Relaxed structures from a DFT study of La on Hf's site in a stack of amorphous HfO2 and amorphous SiO2 between TiN(001) electrodes with 1.7 more O per nm²

They can include metastable forms and reference structures, such as a clean host or a free molecule. Learned potentials proposed many of the starting structures, and made any amorphous part.

A periodic cell (Hf34LaN65O122Si24Ti65), relaxed in r2SCAN:
311
Lattice="10.79 0 0 0 10.79 0 -0.2897 2.055 31.5144" pbc="T T T"
N 6.429 0.35 0.026
N 3.977 2.003 0.023
N 5.582 4.477 -0.002
N 9.748 5.332 0.049
N 4.731 8.608 0.045
N 8.903 9.466 0.02
N 2.29 10.28 0.019
Ti 6.009 2.389 0.141
N 8.103 2.794 0.087
Ti 3.532 4.071 0.118
Ti 1.05 5.754 0.114
Ti 5.163 6.552 0.121
N 7.234 6.938 0.051
Ti 2.691 8.202 0.121
Ti 4.355 10.686 0.06
Ti 6.463 0.327 2.126
N 8.523 0.749 2.082
Ti 10.593 1.163 2.057
N 1.859 1.578 2.059
Ti 3.908 1.973 2.108
N 6.026 2.401 2.104
Ti 8.159 2.812 2.1
N 10.176 3.238 2.064
Ti 1.421 3.602 2.105
N 3.524 4.064 2.096
Ti 5.643 4.486 2.135
N 7.68 4.887 2.08
Ti 9.717 5.308 2.098
N 1.025 5.726 2.085
Ti 3.103 6.138 2.103
N 5.191 6.559 2.099
Ti 7.296 6.982 2.101
N 9.332 7.393 2.069
Ti 0.565 7.828 2.115
N 2.682 8.224 2.092
Ti 4.794 8.649 2.129
N 6.857 9.048 2.072
Ti 8.921 9.473 2.092
N 0.198 9.889 2.053
Ti 2.253 10.335 2.099
N 4.36 10.709 2.096
N 6.446 0.332 4.222
N 10.588 1.172 4.214
N 3.934 1.996 4.227
Ti 6.026 2.401 4.201
N 8.101 2.822 4.224
N 1.445 3.653 4.21
Ti 3.515 4.07 4.2
N 5.607 4.485 4.213
Ti 7.691 4.893 4.247
N 9.75 5.317 4.205
Ti 1.041 5.741 4.182
N 3.11 6.15 4.223
Ti 5.182 6.564 4.197
N 7.271 6.976 4.217
Ti 9.34 7.392 4.247
N 0.62 7.817 4.202
Ti 2.693 8.224 4.211
N 4.784 8.639 4.216
Ti 6.868 9.061 4.21
N 8.929 9.47 4.206
Ti 0.206 9.891 4.215
N 2.279 10.308 4.223
Ti 4.359 10.72 4.21
Ti 8.518 0.759 4.271
Ti 1.866 1.581 4.266
Ti 10.165 3.235 4.253
N 6.019 2.41 6.317
Ti 1.421 3.665 6.323
N 3.516 4.082 6.302
Ti 5.605 4.498 6.288
N 7.681 4.904 6.337
Ti 9.755 5.326 6.3
N 1.037 5.747 6.324
N 5.198 6.568 6.302
Ti 7.262 6.983 6.35
Ti 0.625 7.826 6.293
N 2.712 8.234 6.317
Ti 4.804 8.637 6.297
Ti 8.945 9.475 6.32
Ti 2.278 10.31 6.348
N 4.366 10.718 6.336
Ti 6.457 11.109 6.314
N 8.517 0.754 6.373
Ti 10.589 1.157 6.358
N 1.859 1.592 6.364
Ti 3.936 2.019 6.375
Ti 8.091 2.832 6.361
N 10.159 3.242 6.372
Ti 3.131 6.15 6.358
N 9.348 7.397 6.354
N 6.872 9.058 6.369
N 0.219 9.89 6.364
N 5.585 4.5 8.33
Ti 4.412 10.661 8.339
Ti 1.813 1.62 8.434
Ti 6.005 2.424 8.392
N 1.411 3.707 8.434
Ti 3.508 4.111 8.357
Ti 7.674 4.884 8.405
N 9.761 5.324 8.378
Ti 0.989 5.782 8.413
Ti 5.219 6.578 8.37
Ti 9.394 7.401 8.441
N 0.643 7.817 8.382
Ti 2.735 8.25 8.385
N 4.825 8.661 8.369
N 8.96 9.47 8.413
N 6.422 11.119 8.423
Ti 8.501 0.709 8.469
N 10.589 1.155 8.514
N 3.928 2.002 8.495
Ti 10.166 3.298 8.451
N 3.134 6.163 8.515
N 7.28 6.983 8.515
Ti 6.875 9.115 8.521
Ti 0.233 9.83 8.481
N 2.336 10.311 8.546
N 8.079 2.833 8.557
O 5.926 2.57 10.415
O 7.631 4.886 10.45
O 3.013 8.134 10.401
O 8.359 0.795 10.519
O 3.249 4.128 10.489
O 1.084 5.949 10.52
O 5.256 6.511 10.484
O 9.273 7.209 10.487
O 0.478 9.732 10.489
O 1.847 2.033 10.58
O 10.098 3.248 10.603
O 7.122 8.972 10.561
Hf 3.935 2.159 10.665
Hf 3.333 6.173 10.72
Hf 7.228 6.888 10.733
Hf 7.844 2.913 10.855
O 4.027 10.907 11.221
Hf 1.048 4.074 11.325
Hf 2.296 9.734 11.259
La 10.682 1.006 11.358
Hf 10.532 7.191 11.982
Hf 7.75 10.229 12.053
O 10.404 5.188 12.506
O 1.517 8.157 12.465
O 6.613 1.123 12.578
O 2.591 5.505 12.595
O 3.985 2.307 12.665
O 9.344 8.895 12.674
O 7.891 3.462 12.837
O 7.15 6.707 12.84
O 9.166 0.941 12.942
O 5.966 9.514 12.925
O 1.72 10.958 12.872
O 5.001 4.594 13.198
O 1.24 3.386 13.326
Hf 4.776 11.243 13.271
Hf 6.787 4.879 13.795
O 4.237 7.53 13.753
Hf 3.311 3.816 13.895
Hf 2.383 7.111 13.919
Hf 7.839 1.732 14.138
O 10.466 7.036 14.145
Hf 6.121 7.956 14.187
Hf 10.612 4.717 14.459
O 3.582 10.068 14.483
O 7.998 10.252 14.505
Hf 9.656 8.913 14.705
O 3.501 1.895 14.949
Hf 1.96 11.282 14.853
O 5.892 11.607 15.04
O 9.601 2.976 15.061
O 1.691 5.475 15.058
O 6.657 3.272 15.171
O 5.997 6.154 15.247
O 0.022 10.568 15.167
O 8.461 5.214 15.43
O 1.787 8.366 15.449
O 7.972 8.005 15.51
O 4.093 4.128 15.812
O 5.538 8.956 15.914
O 8.111 1.469 16.238
O 1.208 1.919 16.3
Hf 5.049 2.262 16.278
Hf 3.586 9.019 16.339
Hf 7.042 10.307 16.373
O 3.428 6.896 16.494
Hf 10.127 11.869 16.636
Hf 8.209 3.542 16.668
O 10.59 5.35 16.744
O 10.259 7.95 16.716
Hf 4.983 5.604 16.843
Hf 1.293 6.783 16.8
O 2.804 10.763 16.837
Hf 8.614 6.677 16.922
O 8.985 10.167 17.206
O 6.173 3.8 17.536
O 6.04 11.616 17.642
O 9.801 2.763 17.741
O 6.692 6.677 17.768
Hf 2.13 1.526 18.094
O 3.998 2.413 18.099
O 1.423 8.392 18.242
O 6.848 9.266 18.235
O 0.394 11.032 18.22
O 8.6 4.909 18.267
O 4.046 8.947 18.509
Hf 10.239 9.18 18.471
Hf -0.028 4.289 18.589
O 1.547 5.716 18.58
O 4.394 6.15 18.725
O 9.106 7.394 19.014
O 1.403 3.081 19.106
Hf 5.648 7.828 19.088
Hf 5.826 2.905 19.315
O 7.533 1.973 19.384
Hf 7.008 10.858 19.453
Hf 2.444 9.065 19.794
O 2.661 11.216 19.909
O 8.949 10.193 20.042
Hf 2.887 5.603 20.063
Hf 8.315 5.871 20.118
O 5.253 11.884 20.188
O 10.07 4.717 20.543
O 0.418 9.196 20.462
O 6.972 4.223 20.556
O 4.51 4.356 20.573
O 6.221 6.569 20.632
O 3.072 7.456 20.686
O 6.212 9.257 20.677
Si 3.852 11.604 20.943
Si 5.791 5.115 21.255
Si 9.987 9.929 21.279
O 1.651 5.045 21.532
O 4.048 10.153 21.689
Si 0.222 4.464 21.938
O 3.66 2.055 21.955
O 8.359 6.211 22.035
O 10.567 11.242 21.974
Si 5.601 9.719 22.093
O 0.306 2.899 22.314
O 9.28 8.99 22.385
O 6.448 11.04 22.536
O 5.652 5.108 22.846
Si 0.384 12.273 23.051
O 10.313 5.132 23.235
O 5.593 8.657 23.289
O 1.913 11.861 23.418
O 6.49 2.73 23.467
Si 8.871 5.83 23.506
Si 3.311 1.85 23.555
O 0.621 8.363 23.726
Si 9.794 8.554 23.871
Si 6.168 11.984 23.851
Si 6.348 4.246 24.049
O 3.154 9.136 24.099
O 4.568 11.807 24.163
O 7.816 4.874 24.292
O 9.076 7.197 24.34
O 3.158 3.176 24.462
Si 4.584 8.51 24.543
O 10.409 12.125 24.463
Si 1.735 8.829 24.811
O 4.319 6.955 24.881
O 9.516 9.714 24.949
O 7.068 11.471 25.046
O 5.384 4.224 25.349
O 1.214 10.176 25.511
Si 10.53 10.861 25.5
Si 3.84 3.891 25.772
O 1.965 7.638 25.889
O 5.117 9.166 25.922
O 2.961 5.199 26.135
Si 3.296 6.752 26.148
Si 7.142 11.595 26.672
O 7.848 2.229 26.956
O 10.24 11.338 26.979
O 3.789 3.08 27.149
O 7.859 10.227 27.148
O 5.605 11.718 27.18
O 4.032 7.339 27.479
Si 4.93 8.708 27.495
O 8.235 4.841 27.563
O 8.694 7.532 27.591
O 1.705 12.452 27.623
O 10.186 3.028 27.766
Si 8.59 3.293 27.946
Si 0.125 12.391 28.016
Si 7.931 8.908 28.111
O 6.345 8.487 28.192
O 4.181 9.883 28.346
Si 2.84 2.549 28.364
Si 8.568 6.152 28.503
Si 5.01 11.284 28.623
O 3.932 12.396 29.214
O 2.117 3.549 29.378
O 9.841 5.681 29.409
O 8.128 2.96 29.452
O 7.381 6.529 29.543
O 8.717 9.331 29.451
O -0.065 11.868 29.502
O 6.275 11.107 29.565
Ti 9.941 5.329 31.24
Ti 8.195 2.831 31.273
Ti 1.655 3.634 31.251
Ti 7.339 6.904 31.348
Ti 9.002 9.41 31.262
Ti -0.09 11.908 31.344
Ti 6.557 11.127 31.425
N 10.319 3.253 31.489
N 1.181 5.703 31.476
N 2.817 8.196 31.47
N 0.323 9.835 31.504

A periodic cell (Hf34LaN65O122Si24Ti65), relaxed in r2SCAN:
311
Lattice="10.79 0 0 0 10.79 0 -0.2897 2.055 31.5144" pbc="T T T"
N 6.427 0.314 0.021
N 3.977 1.965 0.02
N 9.745 5.295 0.045
N 7.232 6.9 0.044
N 4.729 8.571 0.036
N 8.902 9.429 0.013
N 2.29 10.242 0.014
Ti 6.008 2.352 0.136
N 8.101 2.76 0.08
Ti 3.531 4.034 0.112
Ti 1.047 5.715 0.108
Ti 5.161 6.513 0.114
Ti 2.69 8.162 0.113
Ti 4.352 10.65 0.052
N 1.857 1.539 2.046
N 0.196 9.848 2.044
Ti 6.463 0.287 2.118
N 8.52 0.71 2.074
Ti 10.589 1.125 2.052
Ti 3.907 1.935 2.102
N 6.024 2.363 2.098
Ti 8.155 2.774 2.095
N 10.174 3.2 2.061
Ti 1.418 3.563 2.098
N 3.522 4.024 2.093
Ti 5.64 4.45 2.13
N 7.677 4.848 2.077
Ti 9.714 5.27 2.092
N 1.022 5.686 2.08
Ti 3.101 6.095 2.095
N 5.188 6.52 2.093
Ti 7.292 6.943 2.095
N 9.329 7.353 2.063
Ti 0.562 7.787 2.108
N 2.679 8.183 2.083
Ti 4.792 8.608 2.122
N 6.854 9.009 2.064
Ti 8.919 9.433 2.086
Ti 2.251 10.295 2.093
N 4.358 10.669 2.087
N 6.445 0.292 4.212
N 10.585 1.129 4.204
N 3.933 1.955 4.217
Ti 6.025 2.364 4.197
N 8.1 2.783 4.22
N 1.442 3.61 4.203
Ti 3.51 4.029 4.194
N 5.604 4.444 4.21
Ti 7.689 4.853 4.245
N 9.746 5.275 4.202
Ti 1.036 5.697 4.179
N 3.107 6.106 4.22
Ti 5.18 6.519 4.19
N 7.267 6.935 4.214
Ti 9.335 7.349 4.242
N 0.617 7.774 4.192
Ti 2.692 8.178 4.198
N 4.782 8.595 4.207
Ti 6.865 9.019 4.199
N 8.926 9.429 4.198
Ti 0.202 9.846 4.2
N 2.276 10.263 4.209
Ti 4.359 10.678 4.204
Ti 8.516 0.72 4.264
Ti 1.864 1.536 4.252
Ti 10.162 3.196 4.251
Ti 10.584 1.11 6.343
N 1.861 1.536 6.342
N 6.017 2.371 6.311
Ti 1.421 3.61 6.32
N 3.51 4.035 6.3
Ti 5.597 4.459 6.292
N 7.678 4.862 6.34
Ti 9.751 5.282 6.299
N 1.032 5.7 6.318
N 5.194 6.523 6.299
Ti 7.256 6.941 6.348
N 9.341 7.354 6.347
Ti 0.618 7.783 6.282
N 2.709 8.187 6.307
Ti 4.805 8.588 6.288
Ti 8.94 9.433 6.309
Ti 2.274 10.251 6.32
N 4.367 10.673 6.317
Ti 6.461 11.067 6.303
N 8.515 0.715 6.363
Ti 3.939 1.978 6.353
Ti 8.089 2.793 6.356
N 10.158 3.197 6.37
Ti 3.125 6.104 6.363
N 6.869 9.016 6.36
N 0.213 9.842 6.355
N 5.576 4.459 8.333
Ti 4.429 10.628 8.309
Ti 1.826 1.499 8.411
Ti 6.006 2.392 8.377
Ti 10.191 3.255 8.444
N 1.41 3.629 8.434
Ti 3.455 4.05 8.355
Ti 7.681 4.84 8.416
N 9.759 5.282 8.385
Ti 0.976 5.755 8.396
Ti 5.216 6.525 8.371
Ti 9.378 7.356 8.435
N 0.634 7.775 8.361
Ti 2.739 8.208 8.381
N 4.826 8.618 8.355
N 8.95 9.432 8.401
N 6.423 11.084 8.413
Ti 8.495 0.681 8.453
N 10.588 1.107 8.504
N 3.936 1.962 8.473
N 3.122 6.114 8.519
N 7.271 6.945 8.516
Ti 6.869 9.079 8.52
Ti 0.209 9.769 8.491
N 2.338 10.231 8.512
N 8.082 2.797 8.569
O 2.02 1.377 10.44
O 5.912 2.537 10.403
O 3.005 8.161 10.398
O 8.354 0.78 10.5
O 7.628 4.852 10.459
O 1.053 6.063 10.527
O 5.237 6.473 10.489
O 9.252 7.229 10.484
O 0.412 9.66 10.492
O 10.147 3.243 10.639
O 3.043 4.045 10.565
O 7.1 8.96 10.57
Hf 3.919 2.147 10.668
Hf 3.302 6.178 10.69
Hf 7.22 6.866 10.732
Hf 7.806 2.868 10.894
Hf 2.338 9.888 11.133
La 10.684 1.003 11.347
O 4.176 10.892 11.261
Hf 0.889 4.293 11.443
Hf 10.542 7.429 11.95
Hf 7.726 10.265 12.036
O 1.559 8.312 12.438
O 6.625 1.191 12.572
O 10.347 5.367 12.554
O 2.58 5.602 12.607
O 3.948 2.341 12.658
O 9.33 9.014 12.675
O 7.893 3.516 12.844
O 7.131 6.749 12.842
O 9.151 1.044 12.902
O 1.767 11.006 12.87
O 5.998 9.56 12.974
O 5.003 4.633 13.174
Hf 4.783 11.285 13.274
O 1.196 3.504 13.354
Hf 6.785 4.924 13.791
O 4.216 7.588 13.842
Hf 3.309 3.886 13.875
Hf 2.334 7.233 13.897
O 10.541 7.219 14.116
Hf 7.849 1.784 14.155
Hf 6.106 7.986 14.208
Hf 10.591 4.816 14.515
O 3.612 10.131 14.512
O 8.036 10.365 14.53
Hf 9.66 9.008 14.741
O 3.5 1.966 14.948
Hf 1.984 11.327 14.852
O 5.905 11.675 15.046
O 9.613 3.045 15.08
O 1.672 5.589 15.066
O 6.669 3.334 15.177
O 0.037 10.65 15.161
O 6.018 6.184 15.264
O 8.495 5.29 15.424
O 7.977 8.073 15.509
O 1.813 8.451 15.488
O 4.091 4.198 15.795
O 5.561 9.011 15.933
O 8.117 1.545 16.267
O 1.222 1.978 16.308
Hf 5.049 2.327 16.275
Hf 3.61 9.078 16.359
Hf 7.048 10.374 16.382
Hf 10.14 1.151 16.641
O 3.437 6.961 16.564
Hf 8.216 3.607 16.68
O 10.266 8.011 16.721
O 10.603 5.415 16.752
Hf 1.316 6.854 16.817
Hf 4.98 5.657 16.857
Hf 8.612 6.75 16.936
O 2.829 10.827 16.855
O 9.008 10.218 17.182
O 6.176 3.86 17.538
O 6.036 11.672 17.649
O 9.811 2.832 17.752
O 6.693 6.741 17.767
Hf 2.139 1.584 18.098
O 4.003 2.484 18.099
O 6.866 9.325 18.243
O 0.396 11.099 18.225
O 8.606 4.976 18.271
O 1.423 8.459 18.265
O 4.056 9.001 18.537
Hf 10.246 9.246 18.478
Hf -0.014 4.351 18.602
O 1.556 5.779 18.597
O 4.418 6.186 18.757
O 9.111 7.452 19.023
O 1.416 3.144 19.116
Hf 5.659 7.88 19.1
Hf 5.826 2.96 19.316
O 7.534 2.027 19.385
Hf 7.004 10.915 19.462
Hf 2.451 9.118 19.819
O 2.661 11.273 19.918
O 8.95 10.248 20.042
Hf 2.896 5.648 20.079
Hf 8.327 5.923 20.133
O 5.253 11.938 20.192
O 0.422 9.266 20.476
O 6.983 4.276 20.552
O 4.52 4.396 20.591
O 10.082 4.767 20.555
O 6.233 6.62 20.648
O 3.07 7.501 20.704
O 6.218 9.301 20.681
Si 3.854 11.652 20.948
Si 5.804 5.161 21.264
Si 9.976 9.977 21.287
O 1.661 5.088 21.551
O 4.047 10.193 21.684
O 3.67 2.097 21.968
Si 0.232 4.505 21.953
O 10.521 11.29 22.007
O 8.361 6.236 22.053
Si 5.599 9.754 22.095
O 0.319 2.938 22.322
O 9.272 9.011 22.372
O 6.444 11.075 22.536
O 5.669 5.137 22.856
Si 0.384 1.523 23.062
O 10.317 5.163 23.252
O 5.59 8.683 23.283
O 1.915 11.876 23.399
O 6.5 2.753 23.488
Si 8.874 5.858 23.524
Si 3.308 1.871 23.562
O 0.617 8.391 23.71
Si 9.791 8.585 23.858
Si 6.168 12.007 23.86
Si 6.353 4.272 24.062
O 3.153 9.152 24.088
O 4.567 11.83 24.171
O 7.819 4.903 24.314
O 9.076 7.233 24.347
O 3.144 3.187 24.476
Si 4.58 8.522 24.535
O 10.434 12.177 24.489
Si 1.733 8.847 24.797
O 4.309 6.966 24.868
O 9.519 9.759 24.923
O 7.065 11.467 25.044
O 5.376 4.245 25.353
O 1.219 10.195 25.501
Si 10.54 10.888 25.497
Si 3.835 3.905 25.78
O 1.956 7.651 25.872
O 5.115 9.17 25.916
O 2.951 5.21 26.134
Si 3.285 6.763 26.135
Si 7.147 11.582 26.67
O 7.862 2.211 26.95
O 10.243 11.33 26.984
O 7.858 10.208 27.14
O 3.789 3.092 27.157
O 5.611 11.716 27.18
O 4.021 7.344 27.467
Si 4.927 8.706 27.487
O 8.233 4.82 27.56
O 8.688 7.51 27.585
O 1.712 12.442 27.621
O 10.193 3.017 27.778
Si 8.595 3.274 27.947
Si 0.133 12.38 28.021
Si 7.927 8.889 28.104
O 6.34 8.47 28.184
O 4.18 9.881 28.339
Si 2.842 2.542 28.365
Si 8.565 6.131 28.499
Si 5.015 11.275 28.621
O 3.939 12.39 29.213
O 8.125 2.932 29.448
O 2.111 3.531 29.382
O 9.837 5.657 29.405
O 8.715 9.306 29.445
O 7.376 6.505 29.537
O -0.056 11.843 29.501
O 6.278 11.084 29.561
Ti 9.934 5.293 31.233
Ti 8.196 2.795 31.269
Ti 1.647 3.602 31.254
Ti 7.336 6.869 31.344
Ti 9 9.375 31.256
Ti -0.09 11.871 31.342
Ti 6.555 11.09 31.422
N 10.315 3.218 31.483
N 1.177 5.667 31.471
N 5.29 6.494 31.508
N 2.815 8.157 31.462
N 0.32 9.797 31.497
